Relaxed structures from a DFT study of the reaction H* + H* → H2(g) (recombinative desorption) at the two atoms of one dimer (Ge-H and Ge-H) on otherwise clean Si0.75Ge0.25(001)-2×1, strained to the lattice of Si (−1.0%)

They can include metastable forms and reference structures, such as a clean host or a free molecule. Learned potentials proposed many of the starting structures, and made any amorphous part.

A slab (Ge29H34Si83), relaxed in r2SCAN+rVV10 with the first 64 atoms held:
146
Lattice="15.3748 0 0 0 15.3748 0 0 0 22.5" pbc="T T F"
H 1.922 0.796 6.033
H 5.766 0.796 6.033
H 9.609 0.796 6.033
H 13.453 0.758 6
H 1.922 3.047 6.033
H 5.766 3.047 6.033
H 9.609 3.047 6.033
H 13.453 3.085 6
H 1.922 4.64 6.033
H 5.766 4.64 6.033
H 9.609 4.602 6
H 13.453 4.602 6
H 1.922 6.891 6.033
H 5.766 6.891 6.033
H 9.609 6.929 6
H 13.453 6.929 6
H 1.922 8.446 6
H 5.766 8.483 6.033
H 9.609 8.483 6.033
H 13.453 8.483 6.033
H 5.766 10.735 6.033
H 9.609 10.735 6.033
H 13.453 10.735 6.033
H 1.922 10.773 6
H 1.922 12.327 6.033
H 5.766 12.327 6.033
H 9.609 12.327 6.033
H 13.453 12.327 6.033
H 1.922 14.579 6.033
H 5.766 14.579 6.033
H 9.609 14.579 6.033
H 13.453 14.579 6.033
Si 1.922 1.922 7.009
Si 5.766 1.922 7.009
Si 9.609 1.922 7.009
Ge 13.453 1.922 7.009
Si 1.922 5.766 7.009
Si 5.766 5.766 7.009
Ge 9.609 5.766 7.009
Ge 13.453 5.766 7.009
Ge 1.922 9.609 7.009
Si 5.766 9.609 7.009
Si 9.609 9.609 7.009
Si 13.453 9.609 7.009
Si 1.922 13.453 7.009
Si 5.766 13.453 7.009
Si 9.609 13.453 7.009
Si 13.453 13.453 7.009
Si 0 1.922 8.391
Ge 3.844 1.922 8.391
Si 7.687 1.922 8.391
Si 11.531 1.922 8.391
Ge 0 5.766 8.391
Si 3.844 5.766 8.391
Si 7.687 5.766 8.391
Si 11.531 5.766 8.391
Si 0 9.609 8.391
Si 3.844 9.609 8.391
Si 7.687 9.609 8.391
Si 11.531 9.609 8.391
Ge 0 13.453 8.391
Ge 3.844 13.453 8.391
Si 7.687 13.453 8.391
Si 11.531 13.453 8.391
Si 7.608 3.848 9.742
Si 11.559 3.842 9.739
Si 7.658 11.529 9.745
Si 11.531 11.53 9.74
Si 7.676 0.002 9.762
Ge 11.588 0 9.795
Si 15.358 0.025 9.776
Si 15.325 3.815 9.773
Si 3.842 3.866 9.769
Si 0.023 7.714 9.765
Si 3.896 7.691 9.752
Ge 7.66 7.684 9.792
Ge 11.572 7.687 9.782
Si 3.843 11.51 9.763
Si 15.35 11.509 9.762
Ge 3.907 15.371 9.84
Si 1.964 7.697 11.048
Si 9.594 11.513 11.04
Si 1.909 0.009 11.08
Si 1.89 3.839 11.053
Ge 9.579 3.84 11.056
Si 9.627 7.679 11.109
Si 1.904 11.533 11.054
Si 9.604 15.372 11.082
Si 13.425 3.802 11.197
Si 5.726 3.854 11.192
Si 5.749 7.689 11.232
Ge 13.434 11.54 11.22
Ge 5.746 11.552 11.229
Si 13.507 0.009 11.255
Ge 13.522 7.714 11.261
Si 5.839 15.356 11.26
Si 1.907 1.926 12.398
Si 9.592 1.903 12.437
Si 1.91 5.767 12.376
Si 9.593 5.77 12.43
Si 1.923 9.615 12.394
Si 9.595 9.611 12.399
Si 9.589 13.432 12.371
Si 1.921 13.46 12.392
Si 13.407 1.921 12.641
Ge 5.725 1.937 12.651
Ge 13.483 5.71 12.672
Ge 5.741 5.758 12.666
Ge 5.781 9.592 12.707
Si 13.478 9.64 12.697
Si 5.782 13.474 12.688
Si 13.498 13.475 12.651
Si 3.691 1.829 13.943
Si 11.421 1.817 13.939
Si 11.431 5.763 13.919
Si 3.696 5.872 13.935
Si 3.715 9.465 13.949
Si 11.441 9.591 13.897
Si 0.118 9.734 13.945
Si 0.11 13.333 13.933
Si 7.809 13.346 13.929
Si 3.744 13.597 13.91
Ge 11.458 13.573 13.94
Ge 0.047 2.024 13.965
Ge 7.754 2.035 14.036
Si 0.145 5.646 13.958
Ge 7.806 5.694 14.006
Si 7.848 9.715 13.957
Si 10.511 3.796 14.737
Si 2.822 3.854 14.676
Si 0.989 7.695 14.674
Ge 2.871 11.539 14.737
Si 10.486 11.558 14.696
Si 0.98 15.348 14.7
Si 8.695 15.36 14.683
Ge 8.333 7.744 15.205
Ge 10.812 7.688 15.206
Si 10.913 0.03 15.431
Si 3.2 7.672 15.406
Si 0.571 11.539 15.437
Si 8.274 11.547 15.407
Ge 3.266 0.006 15.536
Si 0.622 3.867 15.462
Ge 8.266 3.861 15.667
H 11.464 7.703 16.594
H 7.837 7.762 16.658

A slab (Ge29H34Si83), relaxed in r2SCAN+rVV10 with the first 64 atoms held:
146
Lattice="15.3748 0 0 0 15.3748 0 0 0 22.5" pbc="T T F"
H 1.922 0.796 6.033
H 5.766 0.796 6.033
H 9.609 0.796 6.033
H 13.453 0.758 6
H 1.922 3.047 6.033
H 5.766 3.047 6.033
H 9.609 3.047 6.033
H 13.453 3.085 6
H 1.922 4.64 6.033
H 5.766 4.64 6.033
H 9.609 4.602 6
H 13.453 4.602 6
H 1.922 6.891 6.033
H 5.766 6.891 6.033
H 9.609 6.929 6
H 13.453 6.929 6
H 1.922 8.446 6
H 5.766 8.483 6.033
H 9.609 8.483 6.033
H 13.453 8.483 6.033
H 5.766 10.735 6.033
H 9.609 10.735 6.033
H 13.453 10.735 6.033
H 1.922 10.773 6
H 1.922 12.327 6.033
H 5.766 12.327 6.033
H 9.609 12.327 6.033
H 13.453 12.327 6.033
H 1.922 14.579 6.033
H 5.766 14.579 6.033
H 9.609 14.579 6.033
H 13.453 14.579 6.033
Si 1.922 1.922 7.009
Si 5.766 1.922 7.009
Si 9.609 1.922 7.009
Ge 13.453 1.922 7.009
Si 1.922 5.766 7.009
Si 5.766 5.766 7.009
Ge 9.609 5.766 7.009
Ge 13.453 5.766 7.009
Ge 1.922 9.609 7.009
Si 5.766 9.609 7.009
Si 9.609 9.609 7.009
Si 13.453 9.609 7.009
Si 1.922 13.453 7.009
Si 5.766 13.453 7.009
Si 9.609 13.453 7.009
Si 13.453 13.453 7.009
Si 0 1.922 8.391
Ge 3.844 1.922 8.391
Si 7.687 1.922 8.391
Si 11.531 1.922 8.391
Ge 0 5.766 8.391
Si 3.844 5.766 8.391
Si 7.687 5.766 8.391
Si 11.531 5.766 8.391
Si 0 9.609 8.391
Si 3.844 9.609 8.391
Si 7.687 9.609 8.391
Si 11.531 9.609 8.391
Ge 0 13.453 8.391
Ge 3.844 13.453 8.391
Si 7.687 13.453 8.391
Si 11.531 13.453 8.391
Si 7.651 3.846 9.74
Si 11.599 3.844 9.743
Si 7.7 11.529 9.741
Si 11.566 11.531 9.746
Si 7.63 0.002 9.761
Ge 11.546 -0.001 9.796
Si 15.323 0.025 9.779
Si 15.357 3.816 9.774
Si 3.882 3.866 9.766
Si 3.85 7.691 9.751
Ge 7.629 7.684 9.792
Ge 11.539 7.688 9.776
Si 15.352 7.715 9.768
Si 0.007 11.507 9.761
Si 3.882 11.51 9.758
Ge 3.855 15.37 9.849
Si 1.939 3.838 11.045
Si 1.95 11.522 11.042
Si 9.633 11.518 11.049
Ge 9.625 3.848 11.062
Si 1.91 7.698 11.05
Si 9.589 7.686 11.103
Si 1.854 15.371 11.106
Si 9.547 15.368 11.075
Si 5.779 3.843 11.184
Si 13.473 3.813 11.21
Si 5.701 7.688 11.219
Ge 13.483 11.534 11.228
Ge 5.801 11.56 11.215
Si 13.46 0.012 11.252
Ge 13.47 7.715 11.268
Si 5.783 15.353 11.264
Si 1.906 1.934 12.402
Si 9.609 1.899 12.422
Si 1.906 5.764 12.368
Si 9.656 5.784 12.429
Si 1.924 9.617 12.393
Si 9.656 9.61 12.398
Si 1.929 13.425 12.402
Si 9.598 13.439 12.38
Si 13.415 1.924 12.644
Ge 5.708 5.753 12.644
Si 13.506 13.481 12.645
Ge 5.729 1.938 12.662
Ge 13.456 5.718 12.695
Ge 5.745 9.594 12.679
Si 13.449 9.64 12.712
Si 5.793 13.469 12.692
Si 11.429 2.037 13.943
Si 3.692 2.08 13.943
Si 3.677 5.651 13.939
Si 0.135 5.872 13.938
Si 0.104 9.521 13.927
Si 7.822 9.6 13.903
Si 11.423 9.701 13.938
Si 3.76 13.322 13.914
Ge 11.472 13.376 13.933
Si 0.113 13.542 13.945
Ge 0.052 1.831 13.98
Ge 7.781 1.773 14.007
Si 11.413 5.675 13.966
Ge 7.786 5.819 13.954
Si 3.706 9.714 13.962
Si 7.815 13.558 13.951
Si 10.534 0.029 14.693
Si 1.019 3.866 14.717
Si 2.82 7.69 14.67
Si 0.987 11.53 14.694
Si 8.747 11.572 14.674
Ge 2.87 15.369 14.73
Ge 8.773 3.801 14.85
Ge 10.968 7.699 15.168
Ge 8.49 7.753 15.25
Si 11.082 3.846 15.448
Si 3.24 3.863 15.443
Si 0.605 7.701 15.386
Si 10.953 11.514 15.407
Ge 3.274 11.54 15.544
Si 0.581 15.331 15.452
Si 8.326 15.307 15.474
H 11.505 7.718 16.606
H 7.87 7.771 16.653

A slab (Ge29H34Si83), relaxed in r2SCAN+rVV10 with the first 64 atoms held:
146
Lattice="15.3748 0 0 0 15.3748 0 0 0 25" pbc="T T F"
H 1.922 0.796 6.033
H 5.766 0.796 6.033
H 9.609 0.796 6.033
H 13.453 0.758 6
H 1.922 3.047 6.033
H 5.766 3.047 6.033
H 9.609 3.047 6.033
H 13.453 3.085 6
H 1.922 4.64 6.033
H 5.766 4.64 6.033
H 9.609 4.602 6
H 13.453 4.602 6
H 1.922 6.891 6.033
H 5.766 6.891 6.033
H 9.609 6.929 6
H 13.453 6.929 6
H 1.922 8.446 6
H 5.766 8.483 6.033
H 9.609 8.483 6.033
H 13.453 8.483 6.033
H 5.766 10.735 6.033
H 9.609 10.735 6.033
H 13.453 10.735 6.033
H 1.922 10.773 6
H 1.922 12.327 6.033
H 5.766 12.327 6.033
H 9.609 12.327 6.033
H 13.453 12.327 6.033
H 1.922 14.579 6.033
H 5.766 14.579 6.033
H 9.609 14.579 6.033
H 13.453 14.579 6.033
Si 1.922 1.922 7.009
Si 5.766 1.922 7.009
Si 9.609 1.922 7.009
Ge 13.453 1.922 7.009
Si 1.922 5.766 7.009
Si 5.766 5.766 7.009
Ge 9.609 5.766 7.009
Ge 13.453 5.766 7.009
Ge 1.922 9.609 7.009
Si 5.766 9.609 7.009
Si 9.609 9.609 7.009
Si 13.453 9.609 7.009
Si 1.922 13.453 7.009
Si 5.766 13.453 7.009
Si 9.609 13.453 7.009
Si 13.453 13.453 7.009
Si 0 1.922 8.391
Ge 3.844 1.922 8.391
Si 7.687 1.922 8.391
Si 11.531 1.922 8.391
Ge 0 5.766 8.391
Si 3.844 5.766 8.391
Si 7.687 5.766 8.391
Si 11.531 5.766 8.391
Si 0 9.609 8.391
Si 3.844 9.609 8.391
Si 7.687 9.609 8.391
Si 11.531 9.609 8.391
Ge 0 13.453 8.391
Ge 3.844 13.453 8.391
Si 7.687 13.453 8.391
Si 11.531 13.453 8.391
Si 7.608 3.847 9.742
Si 11.559 3.842 9.739
Si 7.658 11.529 9.745
Si 11.531 11.53 9.74
Si 7.677 0.002 9.762
Ge 11.588 0.001 9.795
Si 15.358 0.026 9.776
Si 15.325 3.815 9.773
Si 3.842 3.866 9.77
Si 0.023 7.714 9.765
Si 3.896 7.691 9.752
Ge 7.661 7.684 9.792
Ge 11.572 7.687 9.781
Si 3.843 11.51 9.762
Si 15.35 11.508 9.762
Ge 3.907 15.371 9.841
Si 1.964 7.696 11.048
Si 9.594 11.515 11.041
Si 1.908 0.009 11.081
Si 9.605 -0.001 11.082
Si 1.89 3.838 11.054
Ge 9.58 3.841 11.056
Si 9.628 7.681 11.109
Si 1.905 11.532 11.054
Si 13.425 3.802 11.197
Si 5.726 3.854 11.192
Si 5.75 7.689 11.232
Ge 13.434 11.54 11.221
Ge 5.746 11.552 11.228
Si 13.508 0.008 11.255
Ge 13.523 7.714 11.261
Si 5.839 15.357 11.26
Si 1.907 1.925 12.4
Si 9.592 1.905 12.435
Si 1.91 5.766 12.377
Si 9.593 5.771 12.429
Si 1.924 9.614 12.394
Si 9.595 9.612 12.4
Si 9.589 13.434 12.372
Si 1.922 13.459 12.391
Si 13.407 1.921 12.641
Ge 5.725 1.938 12.651
Ge 13.483 5.71 12.672
Ge 5.741 5.758 12.666
Ge 5.78 9.593 12.707
Si 13.478 9.639 12.698
Si 5.781 13.474 12.687
Si 13.499 13.476 12.652
Si 3.692 1.829 13.945
Si 11.42 1.815 13.939
Si 11.43 5.762 13.919
Si 3.696 5.871 13.935
Si 3.715 9.464 13.95
Si 11.442 9.59 13.898
Si 0.118 9.735 13.945
Si 0.112 13.334 13.93
Si 7.808 13.349 13.929
Si 3.744 13.596 13.91
Ge 11.459 13.572 13.94
Ge 0.046 2.026 13.967
Ge 7.755 2.035 14.035
Si 0.145 5.647 13.957
Ge 7.806 5.694 14.006
Si 7.847 9.713 13.958
Si 10.511 3.795 14.736
Si 2.823 3.853 14.679
Si 0.989 7.696 14.674
Ge 2.873 11.538 14.742
Si 10.486 11.556 14.693
Si 0.981 15.351 14.701
Si 8.696 15.36 14.684
Ge 8.333 7.743 15.207
Ge 10.813 7.687 15.207
Si 10.915 0.028 15.432
Si 3.2 7.67 15.407
Si 0.573 11.541 15.435
Si 8.274 11.547 15.403
Ge 3.267 0.004 15.536
Si 0.622 3.869 15.462
Ge 8.266 3.861 15.667
H 11.465 7.701 16.595
H 7.838 7.76 16.66
